Relaxed structures from a DFT study of an ordered monolayer of the sulfonic acid C4H10O3S (R-SO3H → RSO3* + ½ H2, R = butyl) on bare Cu(111)

They can include metastable forms, forms that only their symmetry keeps from distorting, and reference structures, such as a clean host or a free molecule. Many lattices were held, and may come from another functional. Learned potentials proposed many of the starting structures, and made any amorphous part.

A slab (8 C, 28 Cu, 18 H, 6 O and 2 S atoms), relaxed in rev-vdW-DF2 with the first 14 atoms held:
62
Lattice="-6.2938 6.5407 0 -3.7763 -2.1802 0 0 0 36" pbc="T T F"
Cu -3.776 -0.727 1
Cu -1.259 -0.727 1
Cu -5.035 1.453 1
Cu -2.518 1.453 1
Cu -8.811 3.634 1
Cu -6.294 3.634 1
Cu -3.776 3.634 1
Cu -2.518 -1.453 3.055
Cu -6.294 0.727 3.055
Cu -3.776 0.727 3.055
Cu -1.259 0.727 3.055
Cu -7.553 2.907 3.055
Cu -5.035 2.907 3.055
Cu -6.294 5.087 3.055
Cu -2.504 0 5.149
Cu -5.027 4.36 5.125
Cu -5.043 0.006 5.162
Cu -6.27 2.183 5.156
Cu -3.77 2.156 5.155
Cu -7.558 4.352 5.175
Cu -6.298 6.516 5.163
Cu -3.742 3.638 7.144
Cu -3.785 -0.742 7.152
Cu -2.509 1.445 7.241
Cu -6.263 3.62 7.196
Cu -1.288 -0.73 7.261
Cu -5.025 1.459 7.293
Cu -8.806 3.626 7.254
O -5.468 4.673 9.001
O -2.482 1.42 9.221
O -4.89 1.846 9.28
O -7.799 5.356 9.256
S -6.626 4.777 9.984
S -3.701 1.421 10.09
O -6.909 3.511 10.622
H -3.469 -1.827 10.743
O -3.908 0.17 10.798
H -7.161 1.454 10.775
C -6.14 5.927 11.243
C -3.373 2.675 11.311
H -6.106 0.284 11.605
H -8.945 3.367 11.595
H -1.839 -0.16 11.953
H -5.349 2.856 12.172
C -7.178 6.011 12.361
C -4.322 2.639 12.505
H -7.369 5 12.766
H -4.328 1.623 12.94
H -3.963 -0.796 13.07
H -7.609 2.475 13.129
C -0.404 0.388 13.49
C -3.895 3.647 13.578
H -6.649 1.225 13.918
H -9.519 4.364 13.892
H -2.382 0.912 14.252
H -5.866 3.946 14.472
C -1.424 0.509 14.622
C -4.842 3.672 14.777
H -1.634 -0.471 15.082
H -4.894 2.684 15.263
H -4.836 -0.999 15.415
H -4.51 4.4 15.534

A slab (8 C, 28 Cu, 18 H, 6 O and 2 S atoms), relaxed in rev-vdW-DF2 with the first 14 atoms held:
62
Lattice="-6.2938 6.5407 0 -3.7763 -2.1802 0 0 0 36" pbc="T T F"
Cu -3.776 -0.727 1
Cu -1.259 -0.727 1
Cu -5.035 1.453 1
Cu -2.518 1.453 1
Cu -8.811 3.634 1
Cu -6.294 3.634 1
Cu -3.776 3.634 1
Cu -2.518 -1.453 3.055
Cu -6.294 0.727 3.055
Cu -3.776 0.727 3.055
Cu -1.259 0.727 3.055
Cu -7.553 2.907 3.055
Cu -5.035 2.907 3.055
Cu -6.294 5.087 3.055
Cu -6.286 6.533 5.132
Cu -5.034 -0.028 5.161
Cu -2.53 0.002 5.167
Cu -6.285 2.187 5.153
Cu -3.753 2.181 5.155
Cu -7.547 4.338 5.159
Cu -5.029 4.343 5.155
Cu -3.771 -0.755 7.249
Cu -5.009 1.443 7.153
Cu -8.812 3.624 7.207
Cu -3.736 3.616 7.206
Cu -7.56 5.79 7.154
Cu -2.519 1.436 7.288
Cu -6.283 3.633 7.281
O -7.282 1.874 9.149
O -5.887 4.567 9.129
O -3.862 -1.29 9.181
O -2.466 1.465 9.306
S -4.737 4.111 10.004
S -1.295 0.938 10.076
O -1.559 -0.329 10.729
O -5.016 2.876 10.708
H -8.242 4.157 10.686
H -4.528 0.899 10.829
C -8.173 3.194 11.213
C -4.68 -0.061 11.342
H -7.113 3.011 11.457
H -3.708 -0.409 11.728
H -2.921 2.546 12.001
H -6.333 5.491 12.167
C -5.742 0.02 12.433
C -5.289 5.296 12.449
H -2.147 1.193 12.85
H -5.246 4.275 12.87
H -5.118 1.965 13.127
H -8.574 5.132 13.07
C -8.617 4.122 13.515
C -5.299 0.964 13.555
H -7.585 3.887 13.829
H -4.327 0.62 13.954
H -3.514 3.595 14.331
H -0.5 0.038 14.453
C -6.312 1.057 14.694
C -9.538 4.131 14.735
H -2.699 2.255 15.168
H -5.796 5.319 15.216
H -5.969 1.754 15.477
H -9.195 4.857 15.489

A slab (8 C, 28 Cu, 18 H, 6 O and 2 S atoms), relaxed in rev-vdW-DF2 with the first 14 atoms held:
62
Lattice="-6.2938 6.5407 0 -3.7763 -2.1802 0 0 0 36" pbc="T T F"
Cu -3.776 -0.727 1
Cu -1.259 -0.727 1
Cu -5.035 1.453 1
Cu -2.518 1.453 1
Cu -8.811 3.634 1
Cu -6.294 3.634 1
Cu -3.776 3.634 1
Cu -2.518 -1.453 3.055
Cu -6.294 0.727 3.055
Cu -3.776 0.727 3.055
Cu -1.259 0.727 3.055
Cu -7.553 2.907 3.055
Cu -5.035 2.907 3.055
Cu -6.294 5.087 3.055
Cu -5.038 0.01 5.135
Cu -2.514 0.003 5.109
Cu -10.055 4.347 5.126
Cu -6.299 2.189 5.206
Cu -3.774 2.188 5.168
Cu -7.543 4.333 5.152
Cu -5.037 4.353 5.221
Cu -3.761 -0.736 7.147
Cu -7.531 5.814 7.132
Cu -5.042 1.428 7.201
Cu -2.47 1.398 7.185
Cu -8.813 3.654 7.258
Cu -3.777 3.65 7.274
Cu -6.291 3.658 7.355
O -8.757 4.647 9.097
O -4.914 1.288 9.245
O -2.483 1.248 9.253
O -3.711 3.407 9.341
O -6.436 3.964 9.443
S -3.691 1.972 9.704
S -7.62 4.598 10.089
O -7.351 5.886 10.698
H -8.2 2.514 10.982
H -4.467 -0.138 11.428
C -8.16 3.523 11.417
C -3.749 1.908 11.479
H -9.189 3.855 11.622
H -4.667 2.469 11.721
H -2.88 2.486 11.835
H -2.787 0.036 11.927
C -3.785 0.486 12.035
H -6.234 3.343 12.405
C -7.269 3.638 12.649
H -7.219 4.697 12.957
C -4.227 0.483 13.502
H -0.973 0.548 13.522
H -5.257 0.881 13.579
H -3.99 3.906 13.551
C -7.782 2.797 13.822
H -5.065 5.224 14.005
H -3.123 -1.276 14.149
C -4.163 -0.913 14.119
H -3.591 1.176 14.086
H -5.92 2.754 14.97
H -4.552 -0.923 15.15
C -6.982 3.015 15.106
H -7.025 4.071 15.422
H -7.376 2.402 15.932

A slab (4 C, 16 Cu, 9 H, 3 O and 1 S atoms), relaxed in rev-vdW-DF2 with the first 8 atoms held:
33
Lattice="5.035 0 0 2.5175 4.3604 0 0 0 36" pbc="T T F"
Cu 2.518 1.453 1
Cu 5.035 1.453 1
Cu 3.776 3.634 1
Cu 6.294 3.634 1
Cu 1.259 0.727 3.055
Cu 3.776 0.727 3.055
Cu 2.518 2.907 3.055
Cu 5.035 2.907 3.055
Cu 5.027 0.012 5.139
Cu 3.78 2.171 5.13
Cu 5.032 4.357 5.112
Cu 6.294 2.185 5.158
Cu 3.743 3.613 7.14
Cu 2.506 1.442 7.173
Cu 5.067 1.472 7.239
Cu 6.29 3.643 7.218
O 2.922 0.42 9.022
O 5.109 1.49 9.331
S 3.731 1.37 9.881
O 3.052 2.645 10.067
H 6.952 3.991 11.253
H 4.435 4.049 11.431
C 3.886 0.562 11.462
C 2.53 0.306 12.111
H 4.524 1.233 12.062
H 1.992 1.264 12.241
H 5.786 3.037 13.325
H 3.252 3.005 13.481
C 5.208 3.97 13.465
H 3.297 0.242 14.139
C 3.869 3.651 14.127
H 0.776 0.211 14.319
H 4.008 3.137 15.091

A slab (4 C, 16 Cu, 9 H, 3 O and 1 S atoms), relaxed in rev-vdW-DF2 with the first 8 atoms held:
33
Lattice="5.035 0 0 2.5175 4.3604 0 0 0 36" pbc="T T F"
Cu 2.518 1.453 1
Cu 5.035 1.453 1
Cu 3.776 3.634 1
Cu 6.294 3.634 1
Cu 1.259 0.727 3.055
Cu 3.776 0.727 3.055
Cu 2.518 2.907 3.055
Cu 5.035 2.907 3.055
Cu 3.768 2.19 5.131
Cu 6.287 2.182 5.113
Cu 2.522 4.348 5.138
Cu 5.036 4.36 5.156
Cu 4.994 1.437 7.143
Cu 2.494 1.451 7.173
Cu 6.291 3.625 7.218
Cu 3.799 3.653 7.24
O 1.825 2.306 9.023
O 3.839 3.676 9.33
S 3.047 2.544 9.884
O 3.819 1.326 10.085
H 6.901 4.022 11.235
H 5.719 1.809 11.441
C 2.412 3.092 11.456
C 1.525 2.041 12.115
H 3.308 3.331 12.056
H 2.094 1.102 12.25
H 5.503 3.488 13.327
H 4.232 1.302 13.493
C 6.035 2.528 13.469
C 5.104 1.515 14.132
H 1.85 2.749 14.14
H 0.59 0.559 14.309
H 4.733 1.878 15.104

A slab (4 C, 16 Cu, 9 H, 3 O and 1 S atoms), relaxed in rev-vdW-DF2 with the first 8 atoms held:
33
Lattice="-2.5175 4.3604 0 -3.7763 -2.1802 0 0 0 36" pbc="T T F"
Cu -3.776 -0.727 1
Cu -1.259 -0.727 1
Cu -5.035 1.453 1
Cu -2.518 1.453 1
Cu -2.517 -1.454 3.055
Cu -3.776 0.727 3.055
Cu -1.259 0.727 3.055
Cu -2.517 2.907 3.055
Cu -3.759 -2.163 5.122
Cu -3.747 2.182 5.137
Cu -5.021 -0.012 5.159
Cu -2.518 0.015 5.17
Cu -5.012 1.464 7.15
Cu -3.751 3.641 7.156
Cu -3.743 -0.736 7.26
Cu -2.515 1.477 7.29
O -3.776 -1.046 9.235
O -2.381 1.766 9.278
S -1.212 1.305 10.113
H -4.659 1.395 10.608
O -1.485 0.117 10.896
C -4.641 0.48 11.225
H -3.607 0.303 11.56
H -2.881 2.797 11.983
C -1.859 2.715 12.381
H -5.349 2.656 12.666
H -1.793 1.782 12.968
C -5.352 1.739 13.283
H -4.336 1.65 13.706
H -1.098 -0.203 14.013
C -2.594 4.06 14.414
H -3.643 -1.592 15.032
H -2.578 3.18 15.078

A slab (4 C, 20 Cu, 9 H, 3 O and 1 S atoms), relaxed in rev-vdW-DF2 with the first 10 atoms held:
37
Lattice="-5.035 4.3604 0 -3.7763 -2.1802 0 0 0 36" pbc="T T F"
Cu -3.776 -0.727 1
Cu -1.259 -0.727 1
Cu -7.552 1.453 1
Cu -5.035 1.453 1
Cu -2.518 1.453 1
Cu -2.518 -1.453 3.055
Cu -6.294 0.727 3.055
Cu -3.776 0.727 3.055
Cu -1.259 0.727 3.055
Cu -5.035 2.907 3.055
Cu -2.536 -0.021 5.147
Cu -6.283 2.147 5.127
Cu -3.78 2.14 5.141
Cu -5.042 4.352 5.134
Cu -5.037 -0.024 5.194
Cu -7.569 1.43 7.153
Cu -2.519 1.413 7.209
Cu -6.301 3.592 7.161
Cu -3.767 -0.811 7.304
Cu -5.075 1.453 7.26
O -2.559 1.444 9.238
O -4.99 1.488 9.367
O -3.722 -0.662 9.617
S -3.754 0.796 9.82
H -6.806 1.008 11.219
H -4.762 2.996 11.472
C -3.652 1.146 11.571
C -3.777 2.649 11.829
H -2.681 0.735 11.895
H -4.458 0.568 12.052
H -6.855 2.901 12.964
H -3.547 -1.729 13.284
C -3.604 2.995 13.309
C -7.566 2.31 13.566
H -6.377 0.498 13.652
H -4.329 2.421 13.915
H -7.41 2.566 14.626

A slab (4 C, 20 Cu, 9 H, 3 O and 1 S atoms), relaxed in rev-vdW-DF2 with the first 10 atoms held:
37
Lattice="-5.035 4.3604 0 -3.7763 -2.1802 0 0 0 36" pbc="T T F"
Cu -3.776 -0.727 1
Cu -1.259 -0.727 1
Cu -7.552 1.453 1
Cu -5.035 1.453 1
Cu -2.518 1.453 1
Cu -2.518 -1.453 3.055
Cu -6.294 0.727 3.055
Cu -3.776 0.727 3.055
Cu -1.259 0.727 3.055
Cu -5.035 2.907 3.055
Cu -3.768 2.149 5.131
Cu -6.295 2.156 5.116
Cu -5.039 4.349 5.141
Cu -5.04 -0.045 5.185
Cu -2.54 -0.015 5.171
Cu -7.547 1.428 7.182
Cu -5.048 1.45 7.177
Cu -6.284 3.579 7.179
Cu -3.778 -0.786 7.293
Cu -2.527 1.434 7.281
O -2.946 1.531 9.247
O -3.61 -0.837 9.298
S -3.175 0.329 10.139
H -5.414 0.942 10.461
O -2.053 0.011 10.994
C -4.566 0.81 11.151
H -4.156 2.927 11.288
H -4.769 -0.075 11.777
C -4.28 2.067 11.969
H -6.368 2.417 12.387
H -3.335 1.943 12.525
C -5.422 2.355 12.948
H -3.87 -2.034 13.029
H -5.517 1.507 13.653
C -5.217 3.655 13.722
H -4.302 3.622 14.336
H -1.032 -0.507 14.393

A slab (4 C, 20 Cu, 9 H, 3 O and 1 S atoms), relaxed in rev-vdW-DF2 with the first 10 atoms held:
37
Lattice="-5.035 4.3604 0 -3.7763 -2.1802 0 0 0 36" pbc="T T F"
Cu -3.776 -0.727 1
Cu -1.259 -0.727 1
Cu -7.552 1.453 1
Cu -5.035 1.453 1
Cu -2.518 1.453 1
Cu -2.518 -1.453 3.055
Cu -6.294 0.727 3.055
Cu -3.776 0.727 3.055
Cu -1.259 0.727 3.055
Cu -5.035 2.907 3.055
Cu -6.279 2.154 5.125
Cu -3.773 2.152 5.128
Cu -5.038 4.353 5.133
Cu -5.042 -0.033 5.192
Cu -2.539 -0.016 5.165
Cu -7.536 1.452 7.158
Cu -5.04 1.468 7.223
Cu -6.294 3.59 7.174
Cu -3.782 -0.801 7.283
Cu -2.52 1.429 7.258
O -3.58 1.623 9.062
O -4.115 -0.758 9.309
S -3.755 0.48 10.066
H -6.008 1.085 10.316
O -2.624 0.309 10.949
C -5.171 0.989 11.027
H -4.803 3.123 11.104
H -5.377 0.129 11.683
C -4.908 2.276 11.806
H -6.995 2.632 12.228
H -3.959 2.182 12.361
C -6.049 2.563 12.787
H -0.709 0.352 12.887
H -6.147 1.711 13.485
C -5.835 3.855 13.572
H -1.65 -0.308 14.245
H -4.92 3.81 14.184
